Relaxed structures: Si0.84375Ge0.15625/Si0.5625Ge0.4375 on Si0.75Ge0.25(001)

Each layer is strained to the substrate's lattice, and an alloy is one quasirandom cell.

A superlattice of the two layers (Ge27Si69), relaxed in r2SCAN:
96
Lattice="7.7584 0 0 0 7.7584 0 0 0 32.9659" pbc="T T T"
Si 0.021 3.884 0.65
Ge 3.876 0.027 0.701
Si 3.858 3.857 0.657
Si 0.003 7.755 0.691
Si 1.94 3.872 2.025
Ge 5.818 3.879 2.032
Si 1.916 0.006 2.065
Si 5.843 0.001 2.063
Si 1.932 1.946 3.404
Si 5.827 1.921 3.421
Si 1.961 5.812 3.381
Si 5.798 5.838 3.409
Si 0.003 1.942 4.766
Si 3.877 1.937 4.752
Ge 0.005 5.817 4.77
Si 3.874 5.821 4.763
Si 0.004 0.029 6.137
Si 3.875 0.007 6.114
Si 0 3.85 6.133
Si 3.879 3.873 6.109
Si 1.944 0.012 7.473
Si 5.815 0.012 7.473
Si 1.94 3.867 7.466
Si 5.819 3.868 7.466
Si 1.94 1.941 8.836
Si 5.819 1.945 8.841
Si 1.935 5.818 8.789
Si 5.823 5.814 8.793
Si 0.004 1.939 10.198
Si 3.876 1.962 10.176
Ge 0.003 5.819 10.198
Ge 3.876 5.794 10.173
Si -0.001 0.026 11.578
Ge 3.881 0.03 11.573
Si 3.855 3.849 11.562
Si 0.024 3.853 11.57
Si 1.919 0.01 12.938
Si 5.84 0.012 12.946
Si 1.944 3.866 12.938
Ge 5.815 3.863 12.939
Si 1.938 1.929 14.303
Si 5.821 1.91 14.334
Si 1.96 5.825 14.268
Si 5.799 5.844 14.287
Si 3.877 5.85 15.64
Si 0.009 1.912 15.662
Si 3.871 1.907 15.662
Ge 0.002 5.844 15.651
Ge 0.021 3.852 17.048
Ge 3.86 3.885 17.02
Si 3.877 7.752 17.035
Si 0.003 0.023 17.052
Si 5.818 0.007 18.396
Si 1.944 3.897 18.438
Si 1.941 7.739 18.386
Ge 5.815 3.87 18.472
Ge 1.947 1.924 19.792
Si 5.813 1.889 19.821
Si 1.918 5.834 19.767
Si 5.841 5.866 19.784
Si 0.001 5.856 21.14
Si 3.896 1.899 21.183
Si 7.742 1.901 21.169
Ge 3.879 5.859 21.151
Ge 3.89 3.857 22.544
Ge 7.748 3.886 22.51
Si 0.02 7.751 22.537
Si 3.859 0.02 22.572
Ge 5.827 0.004 23.939
Si 1.931 7.74 23.909
Ge 1.931 3.897 23.967
Ge 5.828 3.875 24
Ge 1.909 1.89 25.346
Si 5.819 5.838 25.345
Si 1.939 5.865 25.317
Si 5.846 1.92 25.374
Ge 0.003 5.865 26.718
Ge 3.876 5.863 26.723
Ge 3.898 1.9 26.756
Si 7.739 1.899 26.751
Ge 0.022 3.86 28.105
Ge 3.855 3.891 28.148
Si 7.748 0.021 28.154
Si 3.888 7.751 28.185
Si 5.828 0.002 29.536
Si 1.921 3.899 29.531
Si 1.929 7.743 29.494
Ge 5.834 3.88 29.557
Ge 1.932 1.932 30.894
Si 5.827 1.914 30.925
Si 1.903 5.831 30.867
Si 5.854 5.847 30.909
Ge 3.868 5.808 32.241
Si 7.743 1.928 32.297
Si 3.895 1.952 32.263
Si 0.01 5.832 32.277
